Relaxed structures: TcSi3 on amorphous HfO2

The learned potential PET-MAD made the oxide and the electrode by melting and quenching. DFT then relaxed the atoms toward forces of 0.1 eV/Å.

A periodic stack of oxide and electrode (Hf42O84Si65Tc21), relaxed in r2SCAN:
212
Lattice="10.5 0 0 0 10.5 0 0 0 27.0119" pbc="T T T"
Hf 6.12 3.821 0.215
Hf 0.688 8.393 0.189
Hf 1.085 1.038 0.304
Hf 2.395 4.345 0.269
Hf 8.233 0.747 0.418
O 8.197 4.609 0.484
O 9.531 7.385 0.777
O 9.771 2.021 0.919
O 9.917 9.907 0.942
O 6.753 2.004 0.99
O 2.055 9.808 1.062
O 0.505 4.4 1.191
O 7.339 9.874 1.609
O 1.892 2.184 1.779
O 1.478 7.444 1.817
O 4.447 9.037 1.785
O 2.887 5.157 1.952
O 7.446 6.886 2.014
O 5.99 4.393 2.13
Hf 8.763 8.585 2.357
O 4.596 1.054 2.648
Hf 10.208 3.074 2.654
Hf 2.749 8.737 2.916
O 8.229 3.061 3.014
Hf 6.044 2.548 3.057
O 9.754 5.144 3.142
Hf 1.31 5.688 3.08
Hf 7.718 5.172 3.205
Hf 5.819 9.872 3.154
Hf 2.831 1.905 3.546
O 2.073 10.396 3.728
O 1.486 3.643 3.819
O 10.143 1.514 3.917
O 7.351 8.771 3.909
O 9.965 8.955 3.93
O 6.823 0.97 4.085
O 2.172 7.274 4.25
O 4.433 2.927 4.321
O 4.529 8.841 4.368
O 6.806 3.8 4.633
O 8.072 6.331 4.836
Hf 0.531 0.26 5.156
O 0.735 5.514 5.239
Hf 8.102 2.077 5.347
O 5.376 5.822 5.335
O 1.967 1.718 5.411
Hf 8.552 8.706 5.572
O 8.98 0.178 5.842
O 9.524 3.481 5.847
Hf 5.13 7.613 5.942
Hf 5.197 3.95 5.991
Hf 1.423 3.618 6.052
Hf 9.296 5.481 6.122
Hf 1.526 7.159 6.244
O 3.209 4.231 6.253
O 9.913 7.439 6.402
O 1.34 9.231 6.427
O 6.889 8.398 6.581
O 6.688 2.462 6.686
O 3.404 7.17 6.84
Si 0.714 1.495 8.089
Si 0.989 9.586 8.091
Si 0.548 5.151 8.335
Si 6.18 5.354 8.517
Si 4.356 9.602 8.464
Tc 6.813 9.074 8.658
Si 3.834 2.313 8.777
Tc 6.231 2.908 8.832
Si 8.623 5.959 8.843
Tc 4.419 7.185 8.789
Si 9.268 9.851 9.094
Si 6.066 0.614 9.318
Si 0.418 7.322 9.255
Tc 1.734 3.314 9.352
Si 8.555 2.702 9.494
Tc 2.55 0.324 9.628
Si 3.004 5.432 9.598
Si 2.65 8.352 9.944
Si 6.457 7.212 10.146
Tc 10.393 1.377 10.443
Si 4.964 3.959 10.549
Tc 8.894 7.725 10.555
Tc 7.452 4.876 10.802
Tc 4.911 9.131 10.922
Si 7.371 9.573 10.919
Si 1.076 4.789 11.134
Si 0.519 9.591 11.173
Tc 4.701 1.627 11.279
Si 2.332 2.262 11.381
Si 6.858 2.611 11.412
Tc 4.61 6.08 11.47
Si 9.54 3.575 11.594
Tc 1.291 7.176 11.564
Si 8.458 0.975 11.713
Si 3.097 10.423 11.984
Si 9.119 6.083 12.292
Si 3.338 7.987 12.673
Si 5.837 7.875 12.813
Si 0.841 1.246 12.875
Si 4.398 3.414 12.938
Si 5.508 0.103 12.982
Si 6.309 5.057 12.998
Si 8.117 8.216 13.013
Si 2.77 5.304 13.098
Tc 0.359 5.058 13.591
Si 7.927 0.082 13.792
Si 0.559 7.502 13.801
Tc 1.728 9.598 13.79
Si 9.827 2.74 13.924
Tc 4.617 6.515 14.387
Si 1.721 3.222 14.537
Si 9.873 9.459 14.769
Tc 5.965 3.701 14.962
Si 8.321 4.671 14.989
Tc 9.1 7.008 14.991
Si 4.323 10.152 14.978
Si 2.93 8.096 15.236
Si 6.763 7.524 15.269
Si 2.204 0.971 15.395
Si 3.717 4.412 15.353
Si 7.08 1.585 15.695
Si 0.913 5.979 15.786
Si 4.352 2.013 15.934
Si 9.469 1.337 15.992
Tc 10.275 3.648 16.225
Tc 5.018 8.466 16.618
Si 5.428 5.81 16.7
Tc 0.658 10.162 16.814
Tc 3.037 6.379 16.888
Si 9.295 8.444 16.95
Si 2.032 4.079 16.986
Si 6.182 0.054 17.244
Si 9.384 5.808 17.214
Si 8.113 2.987 17.499
Si 3.104 9.947 17.493
Si 0.809 1.992 17.86
Si 4.375 1.292 18.15
Si 7.255 5.204 18.112
Si 1.446 8.154 18.097
Si 7.168 8.513 18.149
Si 3.784 7.97 18.748
Si 10.164 0.25 18.931
Si 7.929 0.828 18.925
Si 0.665 6.003 18.875
Si 2.812 2.769 19.032
Si 2.847 5.129 19.063
O 7.035 5.599 19.739
O 10.474 5.934 20.415
O 7.536 0.863 20.585
O 0.102 10.301 20.565
O 2.841 2.376 20.679
O 9.095 3.592 20.831
Hf 6.897 7.401 20.926
O 8.856 8.339 20.875
O 3.765 0.032 21.126
O 5.587 2.961 21.052
Hf 7.301 4.105 21.176
Hf 0.246 7.809 21.249
O 5.98 9.255 21.186
Hf 1.821 0.685 21.404
O 5.072 6.824 21.406
Hf 5.54 0.9 21.498
Hf 4.082 8.481 21.642
Hf 0.131 4.312 21.882
O 1.984 8.802 21.867
Hf 8.6 10.11 22.041
O 0.784 2.324 22.116
Hf 3.784 3.545 22.238
O 2.121 4.765 22.162
O 7.532 5.862 22.295
O 10.473 6.365 22.85
O 10.254 8.972 22.987
O 6.809 0.401 23.067
O 4.55 1.807 23.092
O 7.489 3.484 23.115
O 7.767 8.621 23.169
O 9.344 1.043 23.273
O 1.913 0.467 23.385
O 4.851 4.749 23.376
O 4.38 8.908 23.653
O 2.52 7.097 23.785
O 0.095 3.988 23.93
O 2.713 3.201 24.139
Hf 6.63 5.135 24.138
O 6.01 7.061 24.148
Hf 9.154 7.425 24.137
Hf 1.591 9.049 24.073
Hf 0.566 1.912 24.195
Hf 1.836 5.238 24.234
Hf 7.69 1.845 24.28
Hf 6.376 9.227 24.671
Hf 4.198 7.152 25.015
Hf 4.219 2.086 25.17
O 8.62 5.654 25.166
O 6.21 2.988 25.278
O 0.209 7.984 25.258
O 0.627 0.131 25.506
O 5.128 0.298 25.5
O 9.137 2.453 25.476
O 7.653 0.224 25.629
O 3.299 5.491 25.734
O 7.905 8.12 25.684
O 2.665 8.58 25.908
O 0.881 5.455 26.022
O 1.098 2.811 26.166
O 6.088 5.595 26.217
O 5.258 8.376 26.265
O 2.971 1.034 26.385
Hf 9.883 4.144 26.376
O 4.182 3.298 26.926
Hf 3.932 9.807 26.935
Hf 7.736 6.609 27.006

A periodic stack of oxide and electrode (Hf42O84Si65Tc21), relaxed in r2SCAN:
212
Lattice="10.5 0 0 0 10.5 0 0 0 27.7379" pbc="T T T"
Hf 2.321 7.293 0.06
O 9.32 0.017 0.176
O 6.489 0.473 0.223
O 3.785 3.263 0.241
Hf 2.625 1.534 0.305
O 9.711 5.277 0.58
O 3.842 5.994 0.621
O 8.01 3.21 0.735
Hf 5.945 2.589 0.807
O 0.867 8.276 1.087
O 1.554 5.683 1.202
O 6.411 8.467 1.244
Hf 4.987 9.95 1.183
Hf 5.671 6.332 1.307
O 3.515 8.521 1.316
O 8.986 8.104 1.411
Hf 9.966 3.369 1.467
O 1.788 0.245 1.75
O 4.366 1.428 1.747
O 1.568 2.885 1.693
Hf 10.15 9.864 1.86
Hf 3.058 4.465 1.963
O 7.487 5.792 2.115
Hf 10.392 6.601 2.124
O 5.215 4.396 2.276
O 9.918 1.545 2.51
O 6.58 2.072 2.772
O 8.333 9.988 2.882
Hf 7.534 8.01 2.967
O 10.439 4.655 3.108
Hf 2.649 9.072 3.127
O 5.525 7.148 3.232
O 4.844 9.926 3.158
O 1.454 7.341 3.329
Hf 1.492 1.545 3.458
O 3.132 2.832 3.638
Hf 6.793 4.447 3.695
O 3.071 5.33 3.729
O 9.179 7.112 3.835
O 0.624 9.882 3.816
Hf 8.165 1.262 3.914
Hf 4.832 1.451 3.883
O 8.421 3.314 4.202
O 2.932 0.344 4.309
O 5.427 3.501 4.756
O 3.341 8.187 4.82
O 7.144 8.571 4.832
O 0.461 2.152 4.996
Hf 10.275 4.006 5.033
O 6.934 5.924 5.011
O 6.474 0.85 5.052
Hf 2.088 6.608 5.102
Hf 5.277 7.454 5.287
Hf 3.588 3.972 5.374
O 8.886 0.368 5.577
O 1.596 4.67 5.696
Hf 8.609 6.926 5.84
O 0.429 7.564 5.805
Hf 0.051 9.554 5.833
O 3.806 2.009 6.029
O 4.047 5.949 5.985
O 5.063 9.422 6.219
O 9.345 5.179 6.262
Hf 7.163 9.879 6.401
Hf 3.481 0.13 6.535
O 8.927 8.74 6.786
O 1.63 10.057 6.822
O 6.677 7.605 6.952
Si 6.75 7.327 8.607
Si 1.077 2.002 8.945
Si 7.856 5.399 8.945
Si 4.571 0.48 8.977
Si 6.985 0.335 9.336
Si 2.906 5.958 9.425
Si 4.428 3.697 9.489
Si 9.632 0.676 9.583
Si 6.746 3.545 9.648
Si 8.303 8.79 9.574
Si 4.775 7.58 9.773
Si 0.813 7.132 10.123
Si 9.876 3.228 10.193
Si 1.853 3.874 10.348
Si 1.92 10.279 10.333
Si 9.618 5.569 10.431
Tc 3.211 1.915 10.537
Tc 10.307 9.225 10.887
Tc 7.985 1.929 11.005
Tc 4.205 9.636 11.04
Si 4.413 5.58 11.338
Tc 6.828 6.242 11.329
Si 5.562 1.07 11.491
Tc 0.504 1.505 11.514
Tc 7.251 9.655 11.615
Tc 5.544 3.468 11.9
Si 7.991 4.102 11.872
Tc 2.006 5.862 11.933
Si 2.307 8.434 11.941
Si 8.721 7.713 12.02
Si 5.432 8.069 12.288
Si 0.553 3.885 12.41
Si 9.354 0.21 12.592
Si 2.903 0.55 12.585
Si 3.254 3.128 12.782
Tc 9.415 5.583 13.055
Si 0.508 7.462 13.059
Si 7.352 0.748 13.548
Si 6.548 5.264 13.512
Tc 0.986 9.892 13.647
Si 3.546 5.983 13.746
Si 5.366 2.046 13.901
Tc 5.253 10.105 13.905
Si 0.634 1.897 13.976
Tc 7.168 7.634 13.98
Tc 7.631 3.114 14.063
Tc 1.908 4.315 14.456
Si 9.21 8.731 14.53
Si 4.604 7.832 14.598
Tc 3.093 1.553 14.815
Tc 4.857 4.168 14.848
Si 9.876 3.919 14.902
Si 3.013 9.599 15.044
Tc 9.177 0.541 15.224
Si 8.585 6.059 15.497
Tc 0.293 7.139 15.477
Si 7.054 9.612 15.579
Si 5.92 6.27 15.705
Si 1.077 0.27 15.987
Si 7.142 1.961 16.112
Si 2.431 6.102 16.062
Si 4.995 0.794 16.193
Tc 0.721 2.528 16.424
Si 3.037 3.485 16.498
Si 9.938 9.123 16.737
Si 1.806 8.577 16.751
Tc 8.547 3.989 16.941
Si 6.015 3.957 17.06
Si 9.25 1.577 17.379
Si 10.362 5.655 17.439
Si 5.71 7.153 17.855
Si 6.608 9.296 17.98
Si 3.537 6.366 18.217
Si 7.26 5.497 18.336
Si 4.902 0.53 18.581
Si 1.016 1.383 18.592
Si 1.068 3.707 18.713
Si 3.378 4.075 18.771
Si 8.873 8.926 18.805
Si 2.162 8.159 19.002
Si 5.502 2.906 19.14
Si 7.953 2.438 19.224
Si 9.3 4.354 19.38
Si 0.045 7.164 19.365
Si 2.726 10.385 19.446
Si 9.427 0.574 19.568
O 5.877 3.847 20.594
O 0.295 6.556 20.872
O 2.384 0.233 21.073
Hf 7.503 5.466 21.135
O 7.058 7.322 21.246
Hf 0.793 1.656 21.582
O 5.083 9.578 21.567
O 1.338 3.553 21.895
O 3.932 2.112 22.267
O 9.607 1.448 22.437
Hf 5.508 3.304 22.503
Hf 0.586 5.505 22.506
Hf 3.817 0.097 22.626
O 9.058 5.067 22.562
Hf 6.458 8.607 22.631
O 6.555 4.987 22.87
O 8.386 9.438 22.923
O 7.153 2.513 23.18
O 2.55 5.558 23.243
O 1.734 1.341 23.456
O 2.584 9.047 23.456
Hf 8.178 0.824 23.692
Hf 2.47 3.286 23.698
O 6.147 0.086 23.767
O 0.43 7.148 23.776
O 4.937 7.744 23.814
Hf 8.143 4.173 24.136
O 7.591 7.371 24.11
O 4.429 3.761 24.154
O 0.577 4.135 24.218
Hf 9.42 8.308 24.349
Hf 2.883 7.18 24.403
O 3.837 0.539 24.714
O 10.358 10.193 24.807
O 8.939 2.386 24.972
Hf 2 10.226 25.052
O 6.716 4.911 25.442
Hf 6.086 6.988 25.362
O 7.904 0.161 25.73
O 9.186 5.009 25.725
O 4.251 6.14 25.685
Hf 5.6 0.391 25.807
O 2.492 3.481 25.788
O 2.475 8.528 26.047
Hf 0.65 4.52 26.136
Hf 4.539 4.119 26.159
O 1.659 6.194 26.163
Hf 9.785 1.108 26.294
O 9.097 8.139 26.257
O 5.999 8.885 26.267
O 5.673 2.361 26.364
O 1.336 0.847 26.627
O 3.936 0.228 27.259
O 10.467 2.879 27.289
Hf 7.928 5.027 27.326
O 6.985 6.816 27.313
Hf 7.804 9.052 27.404
O 5.955 4.553 27.73

A periodic stack of oxide and electrode (Hf42O84Si65Tc21), relaxed in r2SCAN:
212
Lattice="10.5 0 0 0 10.5 0 0 0 27.0627" pbc="T T T"
O 7.51 9.511 0.049
O 5.962 4.113 0.063
Hf 1.249 0.387 0.253
O 9.674 7.993 0.272
O 4.685 9.584 0.28
O 9.685 1.124 0.484
Hf 4.742 5.74 0.578
Hf 8.11 3.731 0.722
O 8.205 5.731 0.723
O 3.209 7.214 0.764
O 5.686 1.59 1.13
Hf 1.045 7.531 1.105
Hf 7.752 7.721 1.128
Hf 3.936 2.878 1.251
O 5.757 7.351 1.507
O 10.062 3.494 1.67
O 2.334 9.472 1.725
O 2.041 3.423 1.759
Hf 4.189 8.671 2.12
O 0.971 0.862 2.258
O 4.588 4.692 2.263
O 0.42 5.96 2.389
Hf 9.538 1.457 2.538
O 7.785 2.87 2.521
O 7.894 0.327 2.927
O 0.395 8.319 2.884
O 8.308 8.136 2.958
O 4.228 2.305 3.116
O 5.08 10.134 3.1
Hf 6.17 1.522 3.152
Hf 0.851 4.125 3.38
Hf 1.44 9.878 3.576
Hf 9.754 6.875 3.928
O 3.244 8.364 3.936
O 2.419 5.523 4.053
O 7.729 5.849 4.067
O 9.948 2.616 4.202
Hf 4.054 4.23 4.212
O 10.12 0.035 4.34
O 6.216 3.162 4.395
O 2.23 3.113 4.508
Hf 8.204 3.942 4.647
Hf 7.869 9.546 4.62
O 10.035 5.035 4.695
O 2.722 0.271 4.858
O 6.381 0.594 5.013
O 4.737 6.019 5.14
O 6.211 8.479 5.135
Hf 4.621 9.848 5.189
Hf 2.752 6.881 5.49
O 0.709 7.551 5.533
O 8.748 7.706 5.615
Hf 6.649 6.46 5.737
Hf 2.783 1.934 6.03
O 4.318 3.324 5.992
Hf 9.803 1.264 6.088
O 8.169 2.405 6.074
O 7.061 4.587 6.241
O 8.533 10.225 6.331
Hf 6.08 2.385 6.386
O 3.735 8.48 6.475
O 4.529 0.889 6.572
O 1.064 1.728 6.827
Si 9.988 7.781 6.855
Si 2.549 5.073 7.616
Si 3.373 8.723 8.131
Tc 9.235 9.692 8.277
Si 10.482 6.106 8.421
Si 1.15 9.266 8.46
Si 5.281 3.656 8.684
Si 10.103 3.861 8.735
Si 6.941 6.722 8.667
Si 4.404 5.91 8.765
Si 9.269 1.606 9.132
Si 6.9 9.513 9.087
Tc 2.123 6.897 9.412
Si 4.793 10.378 9.366
Si 9.053 7.845 9.713
Tc 5.004 7.938 9.745
Si 7.511 3.252 9.847
Si 1.775 4.377 9.752
Tc 8.668 5.5 10.301
Si 3.896 3.162 10.449
Si 1.743 0.787 10.576
Tc 5.856 5.111 10.641
Tc 0.525 9.182 10.691
Si 8.635 10.075 10.764
Si 0.268 6.609 11.008
Si 3.078 9.081 11.073
Si 6.261 1.674 11.202
Si 10.192 3.784 11.252
Tc 3.995 0.891 11.355
Si 3.97 6.553 11.381
Tc 10.067 1.354 11.541
Si 6.664 7.206 11.538
Tc 6.412 9.775 11.774
Tc 1.959 2.959 11.953
Tc 8.859 7.943 12.185
Tc 7.825 3.479 12.354
Tc 2.006 7.352 12.403
Si 5.022 3.703 12.498
Si 8 0.942 12.925
Si 8.468 5.74 12.861
Si 9.921 9.942 13.022
Tc 1.764 10.49 12.986
Si 1.759 5.035 13.174
Si 4.487 9.961 13.312
Tc 5.923 5.746 13.519
Tc 5.753 1.654 13.62
Si 0.359 2.188 13.701
Si 6.684 8.293 13.748
Si 3.318 1.695 13.804
Si 3.706 6.544 13.981
Si 9.568 4.1 14.291
Si 1.119 8.57 14.321
Si 6.791 3.693 14.483
Tc 3.712 3.998 14.547
Tc 0.013 6.364 14.492
Si 9.05 8.313 14.653
Si 2.119 0.102 15.463
Si 7.046 0.558 15.457
Si 6.993 6.503 15.471
Tc 4.594 0.029 15.693
Si 1.804 5.166 15.817
Si 3.705 8.206 15.825
Si 10.156 1.615 15.886
Si 5.225 4.991 16.036
Tc 7.096 8.759 16.242
Si 3.573 2.192 16.291
Si 9.037 5.833 16.253
Si 9.314 9.957 16.32
Tc 6.006 2.6 16.412
Si 1.493 7.498 16.418
Si 8.48 3.244 16.499
Si 5.272 7.121 17.102
Si 1.448 1.991 17.392
Si 3.274 9.823 17.703
Si 5.703 10.205 17.863
Si 8.564 7.464 17.956
Si 0.076 8.78 17.956
Si 1.342 4.246 18.12
Si 6.035 4.045 18.314
Si 9.33 3.912 18.774
Si 0.261 0.577 18.853
Si 6.551 1.674 18.872
Si 6.316 8.126 18.922
Si 7.697 5.617 19.285
Si 3.932 4.048 19.468
Si 8.771 1.733 19.565
O 1.582 7.38 20.12
O 1.091 0.564 20.361
O 3.947 2.715 20.533
O 3.872 5.401 20.484
Hf 1.65 5.521 20.671
Hf 1.006 9.045 20.998
O 8.503 1.458 21.227
Hf 5.746 6.132 21.213
O 1.341 3.359 21.251
O 9.354 8.764 21.299
Hf 2.4 1.674 21.527
O 6.433 4.1 21.531
Hf 5.838 2.107 21.604
O 10.286 5.455 21.659
O 2.757 9.822 21.931
O 6.354 0.131 22.163
O 5.409 7.979 22.245
Hf 8.525 10.315 22.443
O 7.515 6.276 22.506
O 2.279 5.32 22.645
O 0.923 7.837 22.622
O 4.182 1.384 22.676
Hf 9.512 7.159 22.68
Hf 4.64 9.749 22.865
Hf 7.959 4.248 22.98
O 0.032 10.243 22.989
Hf 0.687 4.001 23.154
O 4.99 5.768 23.231
O 1.776 2.136 23.398
O 6.812 2.612 23.438
O 8.002 8.539 23.58
O 9.503 2.885 23.671
O 9.593 5.428 23.976
Hf 6.295 7.127 24.109
Hf 1.207 9.102 24.236
Hf 3.283 5.514 24.327
O 8.236 0.374 24.544
O 2.653 7.474 24.514
O 4.128 3.555 24.644
O 3.017 10.194 24.636
O 7.152 4.892 24.702
O 10.135 7.759 24.749
O 5.335 8.959 24.68
Hf 3.092 1.789 24.903
O 1.588 4.414 24.931
Hf 6.035 3.251 25.183
O 5.144 1.337 25.299
Hf 9.47 1.786 25.446
Hf 8.751 9.119 25.486
O 10.486 10.348 25.59
O 4.822 6.603 25.708
O 7.673 7.289 25.78
Hf 9.379 6.048 25.909
Hf 3.703 8.425 25.944
O 1.051 2.116 26.004
O 7.567 2.227 26.324
O 9.548 3.925 26.275
O 1.719 8.939 26.488
Hf 6.079 0.38 26.734
O 0.687 5.965 26.849
Hf 1.137 3.995 27.043
O 3.243 4.51 26.968
O 3.067 1.434 27.052

A periodic stack of oxide and electrode (Hf42O84Si65Tc21), relaxed in r2SCAN:
212
Lattice="10.5 0 0 0 10.5 0 0 0 27.3577" pbc="T T T"
Hf 8.686 8.747 0.078
Hf 5.613 6.548 0.18
O 4.609 10.289 0.352
O 1.826 10.328 0.586
O 6.877 8.265 0.674
O 1.206 4.822 0.863
O 9.788 7.203 0.937
O 1.992 7.535 0.916
O 4.832 2.96 1.218
O 4.415 7.927 1.244
O 6.91 5.339 1.311
O 6.843 0.817 1.354
O 9.105 4.042 1.612
O 2.411 2.577 1.694
O 10.429 1.605 1.77
O 3.763 5.351 1.845
O 9.335 9.557 1.821
Hf 5.572 9.577 2.124
Hf 0.573 3.566 2.29
Hf 2.199 0.572 2.457
Hf 8.507 0.879 2.569
Hf 3.161 7.044 2.678
O 4.057 0.216 2.793
Hf 10.264 7.903 2.808
Hf 4.109 3.582 2.932
Hf 7.815 4.683 3.186
O 1.285 9.345 3.219
O 1.228 6.534 3.307
O 7.816 2.611 3.547
O 8.796 6.515 3.482
O 7.193 9.971 3.457
O 4.74 8.282 3.617
O 2.131 3.913 3.791
O 5.673 4.66 3.808
O 9.978 3.903 3.937
O 1.636 1.202 4.307
O 9.423 0.747 4.47
O 9.638 8.696 4.637
O 4.252 2.463 4.665
O 3.421 6.432 4.672
Hf 1.659 5.483 5.099
Hf 0.781 9.976 5.203
Hf 9.005 2.718 5.322
O 7.983 4.815 5.28
Hf 7.796 9.867 5.357
Hf 8.826 6.697 5.554
Hf 4.378 8.389 5.591
O 2.522 9.099 5.684
O 5.627 9.985 5.745
Hf 2.327 2.487 5.755
Hf 5.005 4.928 5.769
O 0.313 6.683 5.911
O 7.448 8 5.928
O 7.504 1.338 6.002
Hf 5.451 1.549 6.237
O 0.605 3.825 6.162
O 3.11 4.391 6.209
O 0.627 1.237 6.599
O 5.132 6.733 6.613
O 5.795 3.45 6.7
O 3.5 1.299 6.823
Si 0.286 4.306 7.791
Si 8.403 3.654 7.928
Si 9.931 9.251 7.857
Tc 0.264 6.773 8.139
Si 0.778 0.859 8.263
Si 8.579 5.868 8.623
Tc 4.982 6.877 8.714
Si 2.652 7.346 8.675
Tc 3.152 0.99 8.844
Si 5.653 0.655 8.963
Si 1.815 3.032 9.073
Si 7.867 9.674 9.185
Tc 1.6 9.356 9.427
Si 6.993 2.586 9.51
Si 4.149 9.102 9.541
Si 5.566 4.688 9.737
Si 7.059 7.573 9.671
Si 10.123 8.088 10
Si 9.45 3.184 10.056
Si 0.807 5.607 10.195
Si 4.318 2.352 10.285
Tc 0.699 1.542 10.742
Si 9.45 10.479 10.83
Si 4.04 6.365 10.862
Tc 7.061 0.611 11.109
Si 8.405 5.898 11.147
Si 1.992 3.632 11.362
Si 1.711 8.133 11.387
Tc 5.605 8.222 11.517
Si 2.529 10.496 11.493
Tc 7.291 3.793 11.586
Tc 8.47 8.424 11.6
Tc 4.307 4.114 11.771
Tc 10.164 4.333 12.009
Tc 2.086 6.005 12.231
Si 9.066 1.949 12.28
Si 6.057 5.851 12.315
Si 4.752 10.372 12.426
Si 5.662 2.213 12.483
Si 10.098 6.806 12.761
Si 3.835 7.532 13
Si 0.947 0.878 13.297
Si 9.89 9.461 13.376
Si 7.206 0.504 13.645
Si 7.027 8.627 13.63
Tc 1.799 8.748 13.676
Si 8.45 3.644 13.871
Si 1.168 4.143 13.919
Si 3.646 3.308 14.016
Tc 5.888 4.228 14.146
Tc 5.035 1.344 14.629
Si 2.878 0.141 14.671
Tc 9.349 1.28 14.669
Si 1.719 6.394 14.676
Tc 4.546 8.907 14.854
Tc 9.872 5.6 14.981
Si 7.465 5.709 14.957
Si 5.026 6.339 15.124
Si 10.414 7.941 15.21
Tc 1.859 2.182 15.332
Si 8.842 9.658 15.623
Si 7.156 1.4 15.944
Si 10.362 3.335 15.908
Tc 7.186 7.785 15.89
Si 2.459 8.46 16.111
Si 5.536 3.253 16.283
Tc 8.047 3.648 16.32
Si 4.967 0.065 16.693
Si 3.172 6.136 16.685
Si 0.183 0.906 16.793
Si 5.184 8.04 17.006
Si 2.275 4.034 17.332
Si 9.944 5.682 17.41
Si 7.566 5.859 17.418
Si 3.038 1.129 17.457
Si 8.115 8.81 17.854
Si 1.428 9.721 17.893
Si 6.89 0.255 18.094
Si 4.194 3.091 18.23
Si 9.822 2.635 18.29
Si 7.562 2.473 18.505
Si 10.169 7.857 18.505
Si 4.136 7.111 18.829
Si 0.64 4.454 19.039
Si 6.155 5.988 19.211
Si 5.96 3.736 19.672
O 10.411 7.559 20.167
O 0.954 0.961 20.815
Hf 0.769 9.32 20.888
O 2.761 9.447 20.874
O 4.844 0.311 21.014
O 3.274 3.027 21.093
O 8.545 5.361 21.264
Hf 4.555 8.653 21.305
Hf 2.932 1.099 21.411
O 6.027 3.53 21.375
O 6.661 8.518 21.479
O 9.542 10.008 21.623
O 9.953 3.241 21.706
Hf 6.934 6.537 21.731
Hf 10.498 6.126 21.828
O 4.874 6.536 21.816
O 7.889 1.664 21.896
Hf 3.636 4.815 21.911
O 1.872 5.533 22.039
Hf 5.866 1.549 22.307
Hf 10.208 1.448 22.428
Hf 8.131 3.654 22.363
O 0.938 8.056 22.572
O 8.734 7.42 22.745
Hf 8.072 9.384 22.842
O 1.769 0.211 23.006
O 3.955 1.535 23.195
O 6.308 10.339 23.247
O 3.982 8.692 23.273
O 7.041 5.286 23.526
O 4.186 4.447 23.732
O 10.063 5.446 23.735
O 1.133 2.549 23.752
O 9.012 0.353 23.964
O 6.5 2.632 23.984
Hf 2.046 8.976 24.021
O 9.001 3.027 24.111
O 7.238 8.299 24.586
Hf 8.51 6.566 24.683
Hf 2.615 1.471 24.752
Hf 5.447 9.345 24.832
Hf 5.677 4.255 24.943
Hf 0.235 3.834 25.048
Hf 8.094 1.551 25.285
O 3.516 10.104 25.322
O 1.087 0.126 25.383
O 1.887 7.913 25.741
O 6.395 0.423 25.784
O 1.757 5.05 25.832
O 9.637 7.787 25.854
O 4.093 2.499 25.981
O 7.011 5.79 26.059
O 4.812 7.885 26.108
O 9.572 5.274 26.197
O 1.587 2.535 26.349
O 9.543 2.636 26.454
O 6.882 3.016 26.511
O 4.554 5.054 26.593
O 9.022 0.14 26.71
Hf 0.754 6.568 26.907
Hf 0.351 0.978 27.027
Hf 3.167 8.876 27.123
Hf 5.489 1.54 27.313
Hf 2.933 3.933 27.262
Hf 8.157 4.381 27.3
